Relaxed structures from a DFT study of these cases:
- p-toluidine adsorbed on methylated amorphous SiO2 (a model of SiOCH), with 2.8 Si-CH3 and 1.4 OH per nm²
- the reaction toluidine → C7H8N* + H* (by N-H scission, opening one of the surface's Si-O bonds; toluidine = p-toluidine) on methylated amorphous SiO2 (a model of SiOCH), with 2.8 Si-CH3 and 1.4 OH per nm²
- the reaction OH* + toluidine → C7H8N* + H2O (toluidine = p-toluidine) on methylated amorphous SiO2 (a model of SiOCH), with 2.8 Si-CH3 and 1.4 OH per nm²

They can include metastable forms and reference structures, such as a clean host or a free molecule. Learned potentials proposed many of the starting structures, and made any amorphous part.

A slab (C11H29NO56Si29), relaxed in r2SCAN+rVV10 with the first 34 atoms held:
126
Lattice="12.0481 0 0 -0.1842 12.0409 0 0 0 32.5" pbc="T T F"
H 6.495 8.504 6
H 1.397 2.37 6.221
H 5.891 4.253 6.189
H 11.44 11.547 6.236
O 0.269 11.59 6.618
O 0.771 2.226 6.933
O 8.161 3.645 7.092
H 10.634 4.226 7.212
Si 6.606 3.958 7.436
Si 6.571 8.685 7.449
Si 0.771 0.764 7.654
O 7.192 10.182 7.744
H 2.94 4.14 7.884
Si 9.444 3.98 8.027
O 5.941 2.668 8.148
O 7.549 7.546 8.092
O 5.076 8.57 8.086
O 2.237 0.405 8.21
O 6.488 5.182 8.481
O 9.145 0.083 8.704
O 11.695 0.874 8.784
O 9.067 5.368 8.81
O 3.884 10.753 8.875
O 9.703 2.679 8.951
Si 7.654 6.183 8.968
Si 7.948 10.878 9
Si 3.326 0.06 9.346
Si 10.2 1.178 9.301
Si 4.285 9.267 9.312
O 8.806 9.659 9.647
O 2.968 8.441 9.835
O 6.863 11.426 10.101
O 5.329 9.28 10.562
O 2.308 11.819 10.685
Si 2.886 4.377 9.279
O 3.11 5.944 9.444
O 4.501 1.116 9.646
Si 5.27 2.529 9.642
O 1.448 3.961 9.888
O 4.13 3.619 9.983
O 7.34 6.484 10.516
Si 2.873 7.036 10.583
O 10.241 1.141 10.911
O 6.322 2.677 10.879
O 1.391 6.848 11.215
Si 9.359 9.523 11.208
Si 0.808 3.556 11.313
O 11.237 3.609 11.277
O 1.19 2.023 11.539
O 4.165 7.022 11.575
O 10.872 9.977 11.613
O 9.063 8.019 11.714
Si 7.119 11.381 11.716
Si 10.237 2.472 11.848
Si 1.934 0.655 11.924
O 8.757 3.165 11.906
Si 7.718 7.135 11.94
Si 4.982 8.403 11.936
O 7.734 0.832 12.068
Si 7.344 2.374 12.101
O 8.402 10.491 12.054
H 4.173 1.158 12.246
H 4.424 3.596 12.441
O 1.312 4.584 12.464
O 6.447 8.001 12.5
Si 0.976 6.168 12.634
O 0.648 11.759 12.592
N 3.333 1.173 12.814
O 6.005 10.912 12.797
O 3.956 9.137 12.946
Si 11.637 10.601 12.936
O 7.996 6.002 13.034
O 11.507 6.322 13.198
O 10.715 1.986 13.307
C 3.964 3.47 13.413
O 6.846 2.588 13.627
O 0.419 9.386 13.621
C 3.325 2.277 13.73
O 1.846 7.004 13.71
H 8.926 3.821 13.83
H 3.192 11.933 13.807
O 10.544 11.374 13.883
H 4.451 5.454 14.032
C 3.983 4.518 14.32
Si 10.371 0.838 14.417
Si 3.606 9.784 14.411
O 2.851 11.181 14.356
Si 1.203 8.279 14.529
Si 6.267 10.807 14.456
Si 8.379 5.785 14.605
H 7.779 8.923 14.636
O 8.928 4.247 14.695
H 8.721 10.406 14.653
O 8.804 1.048 14.771
Si 11.204 6.403 14.838
O 6.324 0.311 14.943
Si 7.275 1.631 14.929
C 2.687 2.151 14.962
O 9.631 6.757 15.012
C 7.797 9.954 14.991
H 11.396 3.979 15.063
O 5.057 9.931 15.115
H 2.184 1.227 15.223
O 2.535 8.867 15.235
O 0.053 7.632 15.472
C 3.376 4.404 15.57
C 11.728 4.836 15.647
H 6.195 5.35 15.587
H 6.524 7.088 15.553
O 11.311 1.062 15.715
H 0.768 4.806 15.713
C 6.968 6.105 15.732
C 2.727 3.204 15.867
H 11.325 1.943 16.097
H 3.534 6.494 16.057
H 7.797 9.924 16.084
C 6.976 2.523 16.501
H 5.963 2.935 16.487
C 3.419 5.532 16.559
H 7.684 3.329 16.671
H 11.317 4.76 16.657
H 2.239 3.087 16.829
H 7.291 6.07 16.775
H 2.511 5.57 17.164
H 7.033 1.813 17.329
H 4.26 5.42 17.25

A slab (C11H27NO55Si29), relaxed in r2SCAN+rVV10 with the first 34 atoms held:
123
Lattice="12.0481 0 0 -0.1842 12.0409 0 0 0 32.5" pbc="T T F"
H 6.495 8.504 6
H 1.397 2.37 6.221
H 5.891 4.253 6.189
H 11.44 11.547 6.236
O 0.269 11.59 6.618
O 0.771 2.226 6.933
O 8.161 3.645 7.092
H 10.634 4.226 7.212
Si 6.606 3.958 7.436
Si 6.571 8.685 7.449
Si 0.771 0.764 7.654
O 7.192 10.182 7.744
H 2.94 4.14 7.884
Si 9.444 3.98 8.027
O 5.941 2.668 8.148
O 7.549 7.546 8.092
O 5.076 8.57 8.086
O 2.237 0.405 8.21
O 6.488 5.182 8.481
O 9.145 0.083 8.704
O 11.695 0.874 8.784
O 9.067 5.368 8.81
O 3.884 10.753 8.875
O 9.703 2.679 8.951
Si 7.654 6.183 8.968
Si 7.948 10.878 9
Si 3.326 0.06 9.346
Si 10.2 1.178 9.301
Si 4.285 9.267 9.312
O 8.806 9.659 9.647
O 2.968 8.441 9.835
O 6.863 11.426 10.101
O 5.329 9.28 10.562
O 2.308 11.819 10.685
Si 3.009 4.297 9.331
O 3.003 5.891 9.466
O 4.473 1.164 9.663
Si 5.363 2.517 9.665
O 4.379 3.745 9.99
O 1.799 3.592 10.154
O 7.311 6.466 10.516
Si 2.849 7.022 10.58
O 6.545 2.642 10.789
O 10.321 1.085 10.907
Si 9.206 9.49 11.215
O 1.409 6.79 11.292
O 10.679 10.044 11.495
O 11.736 3.24 11.565
O 4.141 7.026 11.575
Si 1.308 3.309 11.674
O 9.022 7.976 11.722
Si 7.088 11.468 11.713
Si 10.47 2.318 11.945
O 9.046 3.149 11.888
Si 4.97 8.397 11.918
Si 7.572 2.423 12.024
Si 7.679 7.096 11.952
Si 2.016 0.287 12.136
O 7.913 0.856 12.059
O 8.18 10.363 12.099
O 1.985 1.925 12.224
O 0.323 11.836 12.342
O 6.412 7.966 12.517
O 1.693 4.572 12.646
O 5.857 11.256 12.736
Si 1.157 6.119 12.755
Si 11.434 10.618 12.804
O 3.974 9.231 12.873
O 8.009 5.965 13.032
O 2.759 11.598 13.242
O 0.257 9.358 13.312
O 10.756 1.807 13.442
O 11.696 6.114 13.356
O 7.026 2.785 13.509
H 9.21 3.882 13.743
O 1.923 7.172 13.743
O 10.415 11.266 13.906
Si 3.349 10.263 13.963
Si 1.124 8.474 14.361
Si 5.947 11.256 14.4
Si 10.255 0.709 14.527
O 9.136 4.259 14.63
Si 8.495 5.764 14.575
H 1.107 1.605 14.728
H 8.274 10.405 14.708
O 8.689 1.007 14.786
H 7.048 9.148 14.772
O 6.147 0.755 14.889
Si 7.309 1.885 14.873
Si 11.304 6.457 14.941
O 2.259 9.49 14.888
O 9.713 6.784 14.966
O 4.534 10.687 14.95
C 7.275 10.175 15.065
H 6.215 5.478 15.422
O 0.057 7.831 15.393
H 3.429 1.271 15.484
C 1.302 1.126 15.682
C 7.09 6.057 15.72
H 6.817 7.114 15.689
H 11.416 4.134 15.75
H 0.883 5.01 16.035
C 11.841 5.092 16.05
N 10.955 0.911 16.061
C 2.61 0.959 16.123
H 7.264 10.225 16.157
C 0.233 0.729 16.483
C 7.177 2.774 16.472
H 6.252 3.348 16.536
H 8.02 3.43 16.666
H 10.291 0.907 16.822
H 7.338 5.811 16.753
H 11.544 5.295 17.081
H 5.006 0.705 17.176
H 7.137 2.011 17.255
C 2.892 0.404 17.369
C 0.506 0.174 17.736
C 4.302 0.21 17.842
H 4.379 11.189 17.865
C 1.812 0.022 18.167
H 11.547 11.896 18.368
H 4.44 0.604 18.852
H 1.815 11.629 19.144
